Relaxed crystal structures

Mg4VO5 (R-3m), relaxed in r2SCAN+U:
{"group": "R-3m", "cell": {"a": 2.976, "c": 110.839}, "sites": [["V", "3a", 0, 0, 0], ["O", "6c", "2/3", "1/3", 0.0118], ["V", "6c", 0, 0, 0.0237], ["O", "6c", "1/3", "2/3", 0.0355], ["Mg", "6c", "2/3", "1/3", 0.0462], ["O", "6c", 0, 0, 0.0572], ["Mg", "6c", "1/3", "2/3", 0.0681], ["O", "6c", "2/3", "1/3", 0.0791], ["Mg", "6c", 0, 0, 0.09], ["O", "6c", "1/3", "2/3", 0.101], ["Mg", "6c", "2/3", "1/3", 0.1119], ["O", "6c", 0, 0, 0.1229], ["Mg", "6c", "1/3", "2/3", 0.1338], ["O", "6c", "2/3", "1/3", 0.1448], ["Mg", "6c", 0, 0, 0.1557], ["O", "3b", 0, 0, 0.5]]}

Mg4VO5 (R-3m), relaxed in r2SCAN+U:
{"group": "R-3m", "cell": {"a": 2.982, "c": 147.41}, "sites": [["V", "6c", 0, 0, 0.0263], ["V", "6c", 0, 0, 0.3246], ["Mg", "6c", 0, 0, 0.0762], ["Mg", "6c", 0, 0, 0.1255], ["Mg", "6c", 0, 0, 0.1749], ["Mg", "6c", 0, 0, 0.2242], ["Mg", "6c", 0, 0, 0.2736], ["Mg", "6c", 0, 0, 0.3766], ["Mg", "6c", 0, 0, 0.426], ["Mg", "6c", 0, 0, 0.4753], ["O", "3a", 0, 0, 0], ["O", "6c", 0, 0, 0.0515], ["O", "6c", 0, 0, 0.1009], ["O", "6c", 0, 0, 0.1502], ["O", "6c", 0, 0, 0.1996], ["O", "6c", 0, 0, 0.2489], ["O", "6c", 0, 0, 0.2981], ["O", "6c", 0, 0, 0.3509], ["O", "6c", 0, 0, 0.4013], ["O", "6c", 0, 0, 0.4506], ["O", "3b", 0, 0, 0.5]]}
